Relaxed structures: amorphous Ga17Ge10Te43S30

A learned potential made each cell by melting and quenching, and DFT then relaxed it at 0 K.

A cell of the glass, with its volume free (Ga16Ge10S29Te42), relaxed in r2SCAN+rVV10:
97
Lattice="14.3662 0 0 0 14.3662 0 0 0 14.3662" pbc="T T T"
Ge 0.888 12.424 0.239
Ga 3.622 4.545 0.344
Te 8.41 8.702 0.253
Ga 2.4 1.117 0.492
S 4.35 2.36 0.64
S 1.86 8.397 0.555
S 13.561 5.513 0.751
Ge 8.096 12.643 1.052
S 2.683 13.353 1.182
Te 9.289 2.54 1.277
S 6.115 11.681 1.357
S 0.641 2.28 1.509
Ga 0.88 6.644 1.751
Te 9.875 6.701 1.836
S 14.22 11.214 1.816
Ga 6.925 9.738 2.151
S 2.662 5.308 2.307
Ge 1.255 9.618 2.429
Te 11.168 3.921 2.853
Ga 4.814 2.428 2.978
Te 4.965 8.094 2.957
S 6.097 0.543 3.139
S 5.994 4.316 3.099
Te 9.467 13.262 3.168
Ga 8.271 1.205 3.283
Ga 1.56 3.516 3.289
Te 3.493 10.392 3.606
Te 14.324 7.877 3.81
Te 13.472 0.184 4.149
S 2.939 1.976 4.14
S 14.35 4.444 4.626
Te 10.635 8.967 4.566
Te 8.026 10.1 4.579
Te 12.416 12.012 4.774
S 8.21 6.127 4.92
Ga 6.913 4.185 5.115
Ga 6.689 7.869 5.156
S 8.44 2.324 5.333
Ge 10.598 3.124 5.286
Te 6.001 13.376 5.435
S 3.047 6.1 5.654
Te 12.281 1.376 6.29
Ge 1.276 5.045 6.42
Te 0.887 10.345 6.444
Te 4.44 1.006 6.745
S 10.965 4.7 6.793
Te 2.438 12.986 6.758
Ga 9.309 6.302 6.952
S 5.901 4.021 7.072
Ga 4.665 5.916 7.24
S 5.816 7.893 7.159
Te 10.483 8.609 7.295
Te 12.836 11.546 7.402
Te 9.587 13.457 7.447
Te 1.665 2.678 7.505
Te 5.582 11.562 7.714
Te 13.921 6.483 7.84
Te 2.698 9.232 8.217
Te 8.157 11.559 8.823
Te 8.286 5.395 9.24
Te 5.486 1.026 9.297
Te 9.099 1.089 9.355
S 3.99 5.803 9.447
Te 2.01 13.098 9.428
Ge 0.764 8.144 9.524
Te 11.507 2.249 9.602
Ge 4.604 12.99 9.774
Te 0.587 3.194 9.977
S 13.687 9.813 9.973
Ge 5.99 6.202 10.315
Te 12.978 14.267 10.339
S 10.005 9.076 10.49
Te 12.08 5.95 10.91
Te 6.515 8.694 10.901
Ga 12.113 8.596 11.033
Ge 2.879 2.935 11.419
Ge 9.373 6.944 11.367
Te 11.036 12.635 11.526
S 1.42 7.513 11.581
Te 4.163 9.783 12.012
Te 5.419 12.201 12.115
Te 6.504 4.615 12.334
Ga 14.085 0.836 12.594
S 2.022 0.914 12.568
S 1.285 11.24 12.735
S 13.066 2.831 12.77
Ga 0.55 9.085 13.002
S 2.046 4.543 13.053
S 12.636 8.809 13.388
Ga 12.279 6.497 13.451
Te 10.55 0.094 13.668
Te 7.797 0.258 13.679
Ga 0.206 3.706 14.128
S 10.287 5.639 14.106
Te 5.417 6.313 14.18
Te 9.914 11.073 14.312
S 13.58 13.868 14.363

A cell of the glass, with its volume free (Ga18Ge10S31Te44), relaxed in r2SCAN+rVV10:
103
Lattice="14.5819 0 0 0 14.5819 0 0 0 14.5819" pbc="T T T"
S 2.085 0.584 0.002
Te 14.087 9.117 0.253
Te 7.662 12.262 0.514
Ga 1.108 4.542 0.829
S 6.606 4.613 0.77
Te 1.796 10.52 1.12
Te 9.878 9.681 1.182
Ga 12.039 4.084 1.259
S 1.216 6.694 1.374
S 13.983 12.695 1.393
S 14.137 2.985 1.497
Te 7.475 8.305 1.577
S 3.134 3.744 1.737
Te 9.866 2.293 1.879
Ga 3.076 1.435 1.953
Te 5.677 0.729 2.213
Ge 7.271 2.905 2.185
Te 11.941 6.294 2.461
Te 10.344 13.386 3.003
Te 13.032 14.111 3.102
S 4.241 6.767 3.302
Ga 1.966 6.554 3.505
Ge 10.469 10.814 3.526
Ga 0.135 2.815 3.768
Te 1.609 0.713 3.933
S 12.489 10.056 3.971
Ga 13.128 5.248 4.543
Te 7.366 3.978 4.57
Te 7.541 8.036 4.643
S 4.129 10.242 4.618
S 0.924 4.868 4.674
S 12.716 2.988 4.802
Ge 4.92 8.096 4.916
S 1.008 8.315 4.853
Te 8.78 1.579 5.134
S 0.88 11.871 5.072
S 7.411 12.121 5.052
Ge 8.723 10.343 5.243
Ge 2.078 10.161 5.689
Te 4.202 2.877 5.808
Ga 13.363 11.119 5.815
S 4.291 13.518 6.035
Ga 5.483 11.649 6.178
S 12.48 6.526 6.262
Te 11.871 13.147 6.736
Ga 14.226 7.836 6.755
S 4.312 7.239 6.852
Ge 14.464 0.571 7.062
Te 10.223 9.608 7.297
Te 7.625 0.67 7.392
Te 8.826 7.208 7.505
Te 11.168 2.934 7.579
S 13.749 9.823 7.635
Te 2.397 1.971 7.716
Ga 5.878 2.787 7.738
S 6.967 4.752 7.847
S 2.44 10.166 7.892
S 6.131 10.346 7.887
Ga 3.107 14.004 7.872
Ge 4.359 9.061 8.177
S 0.836 13.369 8.457
Te 0.915 6.265 8.571
Te 13.373 2.145 8.992
Te 8.989 11.912 9.314
Te 9.431 2.015 9.532
Te 12.536 6.074 9.491
Te 11.653 12.863 9.518
Ga 8.148 4.363 9.706
S 5.607 1.807 9.801
S 3.873 13.355 9.907
Te 9.698 6.495 10.126
S 3.208 4.427 10.214
Te 4.494 8.145 10.547
Ge 1.791 13.696 10.565
Te 12.689 9.802 10.848
Te 1.603 7.763 10.874
S 1.316 1.3 10.957
Te 7.514 13.564 11.012
Ge 4.955 3.451 11.054
S 6.62 4.945 11.449
Te 8.672 9.644 11.53
Te 13.193 7.221 11.932
Ga 2.553 5.541 12.07
Te 13.154 0.434 12.454
Te 4.639 11.322 12.523
Te 1.305 12.076 12.48
Ge 7.308 11.528 12.631
Ga 2.15 2.079 12.888
S 7.926 1.985 12.996
S 4.479 2.405 13.041
S 1.009 4.121 13.112
Te 11.705 3.674 13.237
Ga 7.815 4.166 13.331
Te 7.316 7.918 13.335
Te 12.408 10.796 13.432
Te 9.75 5.849 13.452
S 4.108 6.141 13.546
Te 10.832 13.903 13.473
Ga 9.965 1.693 13.86
Ga 0.13 13.813 14.129
Te 3.928 9.382 14.41
Te 5.21 13.536 14.392
Ga 4.488 4.203 14.536

A cell of the glass, with its volume free (Ga16Ge10S29Te42), relaxed in r2SCAN+rVV10:
97
Lattice="14.2693 0 0 0 14.2693 0 0 0 14.2693" pbc="T T T"
Te 2.848 10.244 0.064
Ga 9.533 8.22 0.421
Te 6.089 13.332 0.402
Ga 11.991 11.011 0.734
S 3.338 1.924 0.763
S 5.229 5.297 0.902
Te 5.621 9.695 1.049
Te 9.155 4.22 1.324
Ge 11.306 2.569 1.441
Te 1.919 7.879 1.358
Te 13.562 3.707 1.576
S 11.004 7.026 1.633
S 10.434 12.452 1.717
Te 7.722 1.624 1.813
Ga 4.14 3.644 1.978
S 8.05 9.121 1.999
S 13.353 9.953 2.124
S 13.73 14.036 2.178
Te 2.506 11.997 2.425
Ge 0.711 1.811 2.962
Ga 11.798 8.645 3.043
Ga 9.145 10.884 2.969
Ga 11.612 13.908 3.086
S 10.625 1.652 3.365
Te 2.245 4.553 3.642
Te 5.918 2.636 3.69
Ge 2.982 7.978 3.75
Te 7.296 12.537 3.808
Te 4.162 10.357 3.867
Te 5.313 6.701 4.048
S 13.122 7.073 4.345
S 10.493 9.88 4.457
Te 3.092 0.003 4.58
Te 8.911 6.71 4.727
S 13.847 1.924 4.994
Ge 0.811 8.081 5.137
Te 11.384 13.037 5.633
Te 8.431 4.198 5.78
Te 6.873 8.272 5.766
Te 0.519 10.555 5.832
Te 3.876 4.596 5.941
Ge 8.637 13.013 5.916
Ga 1.237 1.014 6.174
Te 4.377 12.646 6.543
Ga 12.608 6.62 6.584
Te 7.566 0.854 6.95
Te 11.711 1.242 6.886
S 0.674 6.581 6.882
S 8.425 11.235 7.227
S 11.42 8.494 7.289
S 12.079 4.726 7.623
Te 2.129 3.028 7.7
Ga 13.145 10.005 7.726
S 0.676 13.791 7.814
Ge 9.866 4.622 7.92
Te 3.958 8.343 8.06
Ge 2.798 13.551 8.382
Ge 9.663 1.04 8.49
S 12.088 11.755 8.685
Te 5.262 6.029 8.77
Ga 1.607 7.482 8.819
S 8.923 6.419 8.913
Ga 9.808 11.523 9.002
Te 3.887 1.454 9.327
Ge 10.385 8.029 9.313
S 0.311 9.278 9.413
Te 5.446 11.246 9.378
S 9.579 3.054 9.522
Te 2.809 11.594 10.114
S 1.582 5.66 10.164
S 9.202 9.667 10.169
Te 9.407 13.659 10.489
Te 13.626 2.305 10.585
S 11.85 7.401 10.84
Ga 3.832 5.704 10.939
Te 6.012 13.642 10.892
Ge 13.221 9.117 11.27
Te 12.857 11.779 11.315
S 4.386 3.677 11.748
Te 12.546 4.353 11.991
Ga 0.34 5.944 12.119
S 4.025 7.541 12.256
Te 1.022 1.015 12.402
Te 6.634 9.762 12.689
Te 3.981 12.972 12.769
Te 8.799 4.228 12.924
Te 7.94 7.054 12.946
S 0.103 8.126 12.863
Ga 2.76 3.025 13.172
Te 6.829 1.642 13.461
S 10.598 9.931 13.525
Te 8.412 11.713 13.54
Te 11.011 1.048 13.621
S 13.636 12.072 13.74
S 1.687 4.99 13.787
Ga 3.589 6.349 14.104
Ga 13.365 0.1 14.167

A cell of the glass, with its volume free (Ga18Ge10S31Te44), relaxed in r2SCAN+rVV10:
103
Lattice="14.5734 0 0 0 14.5734 0 0 0 14.5734" pbc="T T T"
Te 1.378 11.034 0.151
S 8.179 6.651 0.839
S 4.907 8.666 0.809
Ga 7.241 8.843 0.761
Te 13.151 13.858 0.802
Te 11.658 4.604 0.878
Te 8.495 12.474 0.867
Te 6.581 14.465 0.905
Ga 2.303 1.348 1.025
S 2.584 5.757 1.227
S 11.397 8.848 1.245
S 4.279 2.486 1.278
S 0.554 2.74 1.386
Te 9.724 2.469 1.542
Te 3.387 12.022 1.917
Te 13.908 11.167 1.985
Ga 9.723 7.699 2.198
Ga 4.171 7.061 2.32
Te 0.155 8.339 2.389
Te 7.641 3.899 2.811
Ga 1.455 4.268 2.781
S 8.156 9.343 2.825
Te 1.923 14.111 2.923
Ga 7.05 14.243 3.513
S 5.743 6.223 3.645
S 9.327 14.124 3.622
Te 14.022 5.644 3.811
Te 2.557 8.659 3.756
S 5.983 12.264 3.764
Te 11.651 1.83 3.96
Te 10.388 6.097 4.134
Ga 6.914 8.061 4.316
Te 3.259 3.414 4.453
S 11.874 11.881 4.928
S 6.126 0.993 5.115
Ge 7.58 2.641 5.123
Te 13.708 3.235 5.227
S 5.421 9.405 5.359
Ga 9.844 12.889 5.442
Ge 6.521 11.319 5.677
Te 2.174 11.683 5.842
Ge 9.904 2.139 5.927
Te 8.709 7.16 5.985
S 8.704 10.987 5.996
Te 2.932 7.251 6.295
Te 2.063 14.453 6.416
Te 14.402 9.173 6.502
Te 2.023 4.707 6.56
Te 6.549 4.406 6.819
Ge 12.609 11.042 6.839
Ge 13.14 14.489 6.757
Te 12.761 6.961 6.913
S 10.608 3.894 7.126
Te 10.185 0.026 7.445
S 5.801 12.521 7.448
S 13.447 12.635 8.134
Ga 8.751 4.333 8.332
Te 10.661 9.822 8.512
Te 2.388 11.076 8.525
Te 13.737 1.925 8.63
S 5.874 8.97 8.579
Te 5.227 2.35 8.726
Ge 5.013 10.98 8.836
Te 2.161 2.351 8.936
Te 2.568 14.147 9.14
S 8.697 6.269 9.503
Te 12.655 7.974 9.557
S 8.389 2.579 9.816
S 4.133 5.769 9.903
Ga 4.81 7.918 10.284
Te 10.208 11.93 10.251
S 0.444 5.404 10.448
Ga 10.644 6.411 10.546
S 11.7 4.368 10.745
Ge 6.413 3.719 10.839
Te 2.466 9.025 10.921
S 10.925 0.62 11.007
Ge 13.131 0.938 10.952
Te 6.917 13.811 11.213
Te 4.958 11.862 11.316
Te 14.321 13.16 11.309
Ga 10.116 2.698 11.363
Te 5.125 1.292 11.527
Ga 2.542 5.543 11.488
Ge 13.665 4.603 12.022
S 6.297 8.088 11.981
Ga 12.098 11.959 12.146
Te 13.33 9.7 12.387
S 10.082 7.303 12.597
S 2.626 3.65 12.765
S 2.585 7.445 12.885
Te 13.821 2.237 13.055
Te 8.501 3.245 13.392
Ga 4.864 7.324 13.465
Te 7.779 10.604 13.552
S 2.453 0.207 13.655
Ga 11.911 8.09 13.787
Ga 0.673 13.484 13.759
S 11.329 13.187 13.923
S 5.614 5.254 14.039
Ga 9.649 5.536 14.019
Te 13.778 6.2 14.119
Ge 3.774 4.216 14.569

A cell of the glass, with its volume free (Ga16Ge10S29Te42), relaxed in r2SCAN+rVV10:
97
Lattice="14.3555 0 0 0 14.3555 0 0 0 14.3555" pbc="T T T"
S 0.84 4.32 0.372
Te 8.828 10.995 0.432
S 2.729 7.513 0.675
Te 9.296 7.554 0.669
Ge 1.723 9.602 0.66
Te 3.352 11.662 0.678
S 7.179 14.28 0.937
Te 5.9 1.93 1.301
Ge 9.895 5.083 1.431
Te 5.608 10.073 1.438
Te 6.143 5.758 1.455
Te 12.011 8.798 1.635
S 12.035 4.847 1.946
Ga 1.44 5.857 1.901
S 10.731 0.894 1.976
Ga 4.616 7.82 2.124
S 3.965 0.781 2.203
Ge 8.795 14.303 2.525
Te 0.258 1.8 2.747
S 3.116 4.512 2.904
Te 0.203 9.593 2.858
Te 0.005 13.376 3.281
Ga 2.791 2.28 3.431
Te 9.136 12 3.704
Te 9.24 4.162 3.815
Ge 7.054 5.597 3.873
Te 0.183 6.931 3.886
S 4.254 7.772 4.35
Te 2.309 12.363 4.412
Te 7.729 1.505 4.452
Te 10.642 7.589 4.679
Te 7.891 8.002 4.652
Ga 3.856 5.597 4.828
Te 13.811 3.56 4.947
S 5.795 4.449 5.262
Te 5.311 11.057 5.276
Te 11.172 12.967 5.396
S 3.049 1.874 5.642
Te 13.31 9.99 5.815
Te 5.848 13.808 5.836
Ge 9.572 0.487 6.196
Ge 1.679 3.418 6.424
Ge 0.863 11.752 6.529
S 2.574 5.419 6.67
S 10.776 2.098 7.073
Te 13.908 13.906 7.092
Te 10.812 6.504 7.336
Te 6.831 10.082 7.321
Te 13.009 5.059 7.64
Te 8.921 3.678 7.826
Te 7.785 13.695 7.788
S 2.368 10.985 7.951
Te 12.389 9.347 8.327
S 0.878 2.917 8.438
Te 6.859 5.979 8.415
S 3.928 7.83 8.847
Te 5.122 2.26 8.891
S 9.006 9.048 9.209
Te 0.09 7.854 9.255
Te 5.697 11.469 9.488
Ga 0.107 13.669 9.611
Ga 2.52 2.03 9.707
Ga 1.365 10.104 9.802
S 2.383 14.067 9.828
Ge 5.235 4.691 9.976
S 10.39 12.374 10.027
Te 3.063 6.144 10.32
Ga 8.004 7.369 10.311
Te 9.39 2.357 10.385
Ge 4.593 9.314 10.412
S 14.082 11.581 10.545
Te 12.973 0.975 10.776
Ga 9.665 10.443 10.859
Te 6.436 0.958 11.078
S 9.708 6.065 11.203
S 2.819 9.841 11.572
Ga 11.278 13.629 11.695
S 2.537 2.616 11.86
Ga 8.588 4.206 12.031
Ga 2.647 0.359 12.101
S 11.339 9.312 12.055
Te 6.332 8.16 12.23
Te 6.043 4.646 12.427
Te 7.509 10.891 12.356
Te 4.895 13.445 12.463
S 9.549 0.516 12.635
Ga 14.312 11.847 12.819
S 12.89 6.272 12.925
Ga 10.836 7.2 12.89
S 0.207 9.645 13.412
S 12.54 2.563 13.518
S 12.209 12.514 13.594
Te 1.159 13.778 13.993
Ga 11.292 10.485 14.077
Ga 10.549 1.784 14.237
S 8.981 3.559 14.304
Ge 13.021 4.561 14.323

A cell of the glass, with its volume free (Ga18Ge10S31Te44), relaxed in r2SCAN+rVV10:
103
Lattice="14.725 0 0 0 14.725 0 0 0 14.725" pbc="T T T"
S 11.938 9.554 0.135
S 5.81 13.504 0.067
Te 3.792 6.517 0.646
S 6.241 9.792 0.647
Te 8.781 2.795 0.859
Te 5.721 4.487 0.919
Ga 13.817 8.648 0.911
S 9.075 12.025 1.039
S 0.182 10.651 1.421
Te 1.894 3.584 1.642
Te 11.46 5.866 1.601
Te 8.336 5.317 1.949
S 3.217 11.618 1.872
Te 12.529 13.707 1.941
Ga 6.184 14.237 2.306
Ga 5.187 10.696 2.433
S 4.404 0.812 2.678
Te 8.467 0.78 2.813
Te 0.83 1.383 2.863
Ge 13.484 11.519 2.992
Te 13.424 7.264 3.081
Ga 8.474 11.408 3.135
Te 12.969 2.305 3.221
Te 7.99 8.741 3.499
S 6.407 12.324 3.595
Te 5.135 8.778 4.158
Te 11.934 9.755 4.194
S 0.24 12.65 4.271
Te 1.81 8.929 4.417
Ge 11.14 14.634 4.393
S 2.642 5.15 4.505
Ga 4.938 1.571 4.712
Te 10.119 12.04 5.038
Ge 4.137 3.835 5.517
Ge 1.445 11.29 5.607
Te 3.8 12.372 5.645
Te 7.295 0.927 5.651
Ga 12.901 2.968 5.758
S 12.354 5.17 5.775
Ga 2.35 6.827 6.013
Te 9.426 8.379 5.957
Te 6.057 5.638 6.136
S 0.278 2.379 6.544
Te 3.545 0.238 6.783
Te 10.898 1.712 6.935
Te 9.645 4.54 6.861
Te 12.427 13.861 6.914
Te 0.244 14.696 7.523
S 3.575 3.309 7.646
S 0.758 6.028 7.551
Ga 13.154 6.013 7.703
Te 4.302 7.233 7.67
Ga 1.406 3.881 7.943
Te 0.241 11.321 7.912
Te 7.292 11.983 7.919
Te 7.862 9.245 8.016
Te 5.98 0.288 8.145
Te 7.192 4.095 8.183
Te 12.343 8.381 8.271
Te 2.04 9.478 9.101
Te 4.572 10.662 9.189
S 12.675 4.361 9.331
Ga 10.328 4.655 9.446
Te 9.074 13.468 9.464
S 9.291 2.666 9.889
S 1.243 3.401 10.13
S 9.404 6.601 10.168
S 2.28 13.325 10.464
Ga 11.218 7.974 10.561
S 0.465 6.799 10.714
Ge 14.389 4.734 10.888
Te 12.096 11.545 10.852
Te 13.882 0.399 11.024
Ge 4.207 12.364 11.144
S 5.468 14.141 11.407
S 10.481 9.927 11.474
Ga 7.638 13.477 11.679
S 6.286 6.462 11.798
S 6.189 2.682 11.886
Ge 8.401 2.672 11.948
Te 14.547 10.485 11.873
Ge 1.566 0.047 11.987
Ga 8.435 6.295 12.317
S 12.153 6.843 12.385
S 2.92 1.712 12.496
Ga 14.213 7.82 12.474
S 7.701 11.357 12.484
Ga 5.684 4.644 12.891
Te 3.086 5.364 12.936
S 9.413 4.32 13.048
S 3.866 11.039 12.951
Te 9.109 0.432 13.072
Te 13.949 3.898 13.323
Te 12.98 0.964 13.55
Ga 1.754 3.207 13.797
S 8.863 7.931 13.756
Te 11.988 12.865 13.995
Ga 14.378 11.77 14.172
Ga 10.975 7.622 14.314
S 0.602 7.582 14.373
Te 1.392 13.86 14.474
Ge 7.249 11.58 14.602
Ge 3.707 12.467 14.646
